Relaxed structures: Fm-3m Li2S(110) on I-42d CuGaSe2(101)

3 cells of Li2S(110) on 2 of CuGaSe2(101), with [001] along [010]; the film is strained by +3.1% and −1.2% in the plane and −0.2% along its normal. The learned potential PET-MAD placed the film on the substrate, for up to three pairs of terminations. DFT then relaxed up to 6 Å on each side of the interface, with the rest of the substrate held and the rest of the film rigid, and the same atoms of each slab alone.

The interface (20 Cu, 20 Ga, 54 Li, 27 S and 40 Se atoms), relaxed in r2SCAN+rVV10:
161
Lattice="5.5943 0 0 0 12.3769 0 0 0 56" pbc="T T F"
Se 4.212 5.305 7.189
Se 1.415 11.493 7.189
Se 1.314 2.914 8.2
Se 4.111 9.103 8.2
Ga 2.404 0.838 8.377
Ga 5.201 7.027 8.377
Ga 2.785 4.657 8.974
Ga 5.582 10.845 8.974
Se 4.281 0.423 9.753
Se 1.484 6.612 9.753
Cu 0.112 2.336 10.193
Cu 2.91 8.524 10.193
Se 4.198 4.105 10.89
Se 1.401 10.294 10.89
Cu 5.562 5.978 11.506
Cu 2.765 12.167 11.506
Se 1.393 1.666 12.124
Se 4.191 7.855 12.124
Ga 2.797 3.527 12.765
Ga 0 9.715 12.765
Se 1.377 5.39 13.389
Se 4.174 11.579 13.389
Ga 0 1.065 14.013
Ga 2.797 7.253 14.013
Se 4.196 2.938 14.656
Se 1.399 9.126 14.656
Cu 0 4.791 15.26
Cu 2.797 10.98 15.26
Se 1.42 0.466 15.884
Se 4.217 6.654 15.884
Cu 2.797 2.329 16.508
Cu 0 8.518 16.508
Se 1.399 4.183 17.112
Se 4.196 10.371 17.112
Ga 2.797 6.055 17.756
Ga 0 12.244 17.756
Se 4.174 1.73 18.379
Se 1.377 7.919 18.379
Ga 0 3.593 19.003
Ga 2.797 9.782 19.003
Se 4.196 5.466 19.646
Se 1.399 11.655 19.646
Cu 2.797 1.131 20.251
Cu 0 7.32 20.251
Se 1.42 2.994 20.874
Se 4.217 9.183 20.874
Cu 2.797 4.858 21.498
Cu 0 11.046 21.498
Se 4.196 0.523 22.103
Se 1.399 6.711 22.103
Ga 0 2.396 22.746
Ga 2.797 8.584 22.746
Se 4.174 4.259 23.369
Se 1.377 10.447 23.369
Ga 0 6.122 23.993
Ga 2.797 12.31 23.993
Se 1.399 1.806 24.636
Se 4.196 7.995 24.636
Cu 2.797 3.66 25.241
Cu 0 9.848 25.241
Se 1.42 5.523 25.865
Se 4.217 11.711 25.865
Cu 0.057 1.135 26.525
Cu 2.81 7.379 26.497
Se 4.186 2.996 27.027
Se 1.471 9.266 27.062
Ga 5.544 4.886 27.651
Ga 2.836 11.134 27.8
Se 4.34 6.852 28.273
Se 1.267 0.512 28.502
Ga 2.678 2.45 28.83
Ga 0.24 8.661 29.037
Se 1.317 4.327 29.534
Cu 2.634 6.252 29.679
Se 4.375 10.552 29.663
Cu 5.423 0.176 30.601
Se 3.759 1.918 30.82
Se 1.613 7.944 30.895
Cu 5.191 3.776 31.051
Cu 3.661 8.957 31.265
Li 1.666 1.932 32.521
Li 1.016 10.456 32.833
Li 3.667 6.659 32.937
Li 0.745 6.767 32.942
S 5.558 0.244 32.952
S 5.135 4.761 33.02
S 4.899 8.734 33.12
Li 3.97 10.873 33.103
Li 4.377 2.506 33.223
S 2.511 2.444 34.847
Li 1.018 4.511 34.835
Li 3.887 0.39 34.943
Li 3.748 4.605 34.935
S 2.298 6.632 34.924
S 2.41 10.726 34.935
Li 1.143 0.382 34.966
Li 0.909 8.684 34.977
Li 3.644 8.663 35.061
S 5.237 0.417 36.925
Li 1.045 2.485 36.89
Li 3.847 2.477 36.913
S 5.207 4.527 36.916
Li 0.966 6.586 36.93
Li 3.789 6.591 36.92
Li 1.003 10.726 36.937
Li 3.826 10.734 36.938
S 5.182 8.665 36.966
Li 1.016 0.411 38.928
Li 3.806 0.411 38.928
S 2.411 2.474 38.928
Li 1.016 4.537 38.928
Li 3.806 4.536 38.928
S 2.411 6.6 38.928
Li 1.016 8.662 38.928
Li 3.806 8.662 38.928
S 2.411 10.725 38.928
S 5.208 0.411 40.924
Li 1.009 2.474 40.924
Li 3.813 2.474 40.924
S 5.208 4.537 40.924
Li 1.009 6.599 40.924
Li 3.813 6.6 40.924
S 5.208 8.662 40.924
Li 1.009 10.725 40.924
Li 3.813 10.725 40.924
Li 1.016 0.411 42.921
Li 3.806 0.411 42.921
S 2.411 2.474 42.92
Li 1.016 4.537 42.921
Li 3.806 4.536 42.921
S 2.411 6.6 42.92
Li 1.016 8.662 42.921
Li 3.806 8.662 42.921
S 2.411 10.725 42.92
S 5.207 0.411 44.891
Li 0.999 2.475 44.906
Li 3.82 2.474 44.906
S 5.207 4.537 44.891
Li 0.999 6.6 44.906
Li 3.82 6.599 44.906
S 5.207 8.663 44.891
Li 0.999 10.726 44.906
Li 3.82 10.725 44.906
Li 0.996 0.411 46.894
Li 3.811 0.41 46.891
S 2.407 2.474 46.925
Li 0.996 4.537 46.894
Li 3.811 4.536 46.891
S 2.407 6.6 46.925
Li 0.996 8.662 46.894
Li 3.811 8.662 46.891
S 2.407 10.725 46.925
Li 0.851 2.474 48.775
Li 3.959 2.476 48.775
Li 0.851 6.6 48.775
Li 3.959 6.602 48.775
Li 0.851 10.726 48.775
Li 3.959 10.727 48.775
S 5.203 0.411 48.861
S 5.203 4.536 48.861
S 5.203 8.662 48.861

The strained slab of Fm-3m Li2S(110) alone (54 Li and 27 S atoms), relaxed in r2SCAN+rVV10:
81
Lattice="5.5943 0 0 0 12.3769 0 0 0 30.24" pbc="T T F"
S 5.211 0.41 7.185
S 5.213 4.535 7.185
S 5.212 8.661 7.185
Li 0.854 2.476 7.282
Li 3.961 2.473 7.256
Li 0.86 6.601 7.269
Li 3.967 6.598 7.266
Li 0.858 10.725 7.273
Li 3.966 10.727 7.266
Li 1.012 0.409 9.15
S 2.418 2.473 9.117
Li 1.014 4.54 9.148
S 2.418 6.598 9.118
Li 1.013 8.659 9.148
S 2.417 10.725 9.119
Li 3.819 0.412 9.151
Li 3.823 4.534 9.153
Li 3.82 8.661 9.152
Li 1.007 2.472 11.136
Li 3.83 2.473 11.14
Li 1.009 6.599 11.139
Li 3.831 6.6 11.137
Li 1.006 10.725 11.138
Li 3.829 10.725 11.137
S 5.216 0.411 11.153
S 5.217 4.536 11.153
S 5.217 8.662 11.153
Li 1.025 0.41 13.123
Li 3.816 0.41 13.123
S 2.42 2.473 13.122
Li 1.025 4.536 13.123
Li 3.816 4.536 13.123
S 2.42 6.599 13.122
Li 1.025 8.662 13.123
Li 3.816 8.661 13.123
S 2.42 10.724 13.122
S 5.217 0.41 15.119
Li 1.018 2.473 15.119
Li 3.822 2.473 15.119
S 5.217 4.536 15.119
Li 1.018 6.598 15.119
Li 3.822 6.599 15.119
S 5.217 8.662 15.119
Li 1.018 10.724 15.119
Li 3.822 10.725 15.119
Li 1.025 0.41 17.115
Li 3.816 0.41 17.115
S 2.42 2.473 17.115
Li 1.025 4.536 17.115
Li 3.816 4.536 17.115
S 2.42 6.599 17.115
Li 1.025 8.662 17.115
Li 3.816 8.661 17.115
S 2.42 10.724 17.115
S 5.216 0.411 19.085
Li 1.009 2.474 19.1
Li 3.83 2.473 19.101
S 5.216 4.536 19.085
Li 1.009 6.599 19.1
Li 3.83 6.598 19.101
S 5.216 8.662 19.085
Li 1.009 10.725 19.1
Li 3.83 10.724 19.101
Li 1.006 0.41 21.089
Li 3.821 0.41 21.085
S 2.417 2.473 21.119
Li 1.006 4.536 21.089
Li 3.821 4.535 21.085
S 2.417 6.599 21.119
Li 1.006 8.661 21.089
Li 3.821 8.661 21.085
S 2.417 10.725 21.119
Li 0.861 2.474 22.97
Li 3.969 2.475 22.97
Li 0.861 6.599 22.97
Li 3.969 6.601 22.97
Li 0.861 10.725 22.97
Li 3.969 10.726 22.97
S 5.212 0.41 23.055
S 5.212 4.535 23.055
S 5.212 8.661 23.055

The interface (20 Cu, 20 Ga, 54 Li, 27 S and 40 Se atoms), relaxed in r2SCAN+rVV10:
161
Lattice="5.5943 0 0 0 12.3769 0 0 0 56" pbc="T T F"
Se 3.815 1.667 7.023
Se 1.018 7.855 7.023
Cu 5.514 0.382 7.714
Cu 2.717 6.571 7.714
Cu 5.272 2.949 8.309
Cu 2.475 9.137 8.309
Se 4.3 5.226 8.606
Se 1.503 11.415 8.606
Ga 2.882 1.01 9.115
Ga 0.085 7.199 9.115
Se 1.42 2.841 9.86
Se 4.217 9.029 9.86
Ga 2.802 4.752 10.456
Ga 0.004 10.941 10.456
Se 4.192 0.419 11.095
Se 1.395 6.607 11.095
Cu 5.589 2.265 11.698
Cu 2.792 8.454 11.698
Se 4.217 4.126 12.322
Se 1.42 10.314 12.322
Cu 0 5.989 12.946
Cu 2.797 12.177 12.946
Se 1.399 1.654 13.55
Se 4.196 7.842 13.55
Ga 2.797 3.527 14.193
Ga 0 9.715 14.193
Se 1.377 5.39 14.817
Se 4.174 11.579 14.817
Ga 0 1.065 15.441
Ga 2.797 7.253 15.441
Se 4.196 2.938 16.084
Se 1.399 9.126 16.084
Cu 0 4.791 16.688
Cu 2.797 10.98 16.688
Se 1.42 0.466 17.312
Se 4.217 6.654 17.312
Cu 2.797 2.329 17.936
Cu 0 8.518 17.936
Se 1.399 4.183 18.54
Se 4.196 10.371 18.54
Ga 2.797 6.055 19.183
Ga 0 12.244 19.183
Se 4.174 1.73 19.807
Se 1.377 7.919 19.807
Ga 0 3.593 20.431
Ga 2.797 9.782 20.431
Se 4.196 5.466 21.074
Se 1.399 11.655 21.074
Cu 2.797 1.131 21.678
Cu 0 7.32 21.678
Se 1.42 2.994 22.302
Se 4.217 9.183 22.302
Cu 2.797 4.858 22.926
Cu 0 11.046 22.926
Se 4.196 0.523 23.531
Se 1.399 6.711 23.531
Ga 0 2.396 24.174
Ga 2.797 8.584 24.174
Se 4.174 4.259 24.797
Se 1.377 10.447 24.797
Ga 0 6.122 25.421
Ga 2.797 12.31 25.421
Se 4.251 8.022 26.015
Se 1.365 1.772 26.108
Cu 2.83 3.574 26.684
Cu 0.001 9.896 26.751
Se 1.434 5.476 27.218
Se 4.229 11.801 27.324
Cu 2.878 7.261 27.818
Cu 0.098 1.213 28.133
Se 1.701 9.286 28.324
Se 4.134 3.013 28.623
Ga 5.497 4.965 29.005
Ga 5.259 8.774 29.331
Ga 2.832 11.285 29.275
Se 4.134 6.765 29.762
Se 1.414 0.684 30.112
Ga 2.696 2.731 30.614
Se 4.513 10.438 30.745
Se 1.189 4.547 30.925
S 3.412 2.769 32.827
Li 4.809 5.171 32.829
Li 1.853 0.705 33.007
Li 4.473 9.193 33.146
Li 4.533 0.64 33.153
Li 2.089 5.125 33.184
S 3.287 7.111 33.215
Li 1.954 9.118 33.261
S 3.109 11.194 33.403
S 0.43 0.885 35.03
Li 1.842 2.883 34.995
Li 4.724 2.936 35.02
S 0.487 4.957 34.999
Li 1.864 7.074 35.117
Li 4.657 7.056 35.1
S 0.418 9.115 35.112
Li 1.752 11.187 35.238
Li 4.595 11.151 35.189
S 3.253 2.928 37.009
Li 1.854 0.882 37.08
Li 4.627 0.872 37.076
Li 1.862 4.979 37.06
Li 4.654 4.986 37.056
S 3.248 7.031 37.118
Li 1.854 9.1 37.103
Li 4.619 9.098 37.108
S 3.233 11.187 37.161
S 0.447 0.86 39.089
Li 1.842 2.923 39.089
Li 4.646 2.923 39.089
S 0.447 4.986 39.089
Li 1.842 7.049 39.089
Li 4.646 7.049 39.089
S 0.447 9.112 39.089
Li 1.842 11.174 39.089
Li 4.646 11.175 39.089
Li 1.849 0.861 41.085
Li 4.639 0.86 41.085
S 3.244 2.923 41.085
Li 1.849 4.986 41.085
Li 4.639 4.986 41.085
S 3.244 7.049 41.085
Li 1.849 9.112 41.085
Li 4.639 9.111 41.085
S 3.244 11.175 41.085
S 0.447 0.86 43.081
Li 1.842 2.923 43.081
Li 4.646 2.923 43.082
S 0.447 4.986 43.081
Li 1.842 7.049 43.081
Li 4.646 7.049 43.082
S 0.447 9.112 43.081
Li 1.842 11.174 43.081
Li 4.646 11.175 43.082
Li 1.856 0.86 45.067
Li 4.63 0.861 45.067
S 3.243 2.924 45.052
Li 1.856 4.986 45.067
Li 4.63 4.987 45.067
S 3.243 7.049 45.052
Li 1.856 9.111 45.067
Li 4.63 9.112 45.067
S 3.243 11.175 45.052
S 0.443 0.861 47.085
Li 1.847 2.923 47.052
Li 4.627 2.923 47.055
S 0.443 4.986 47.085
Li 1.847 7.048 47.052
Li 4.627 7.049 47.055
S 0.443 9.112 47.085
Li 1.847 11.174 47.052
Li 4.627 11.174 47.055
Li 1.995 0.862 48.936
Li 4.482 0.861 48.936
Li 1.995 4.988 48.936
Li 4.482 4.987 48.936
Li 1.995 9.114 48.936
Li 4.482 9.112 48.936
S 3.239 2.923 49.022
S 3.239 7.048 49.022
S 3.239 11.174 49.022
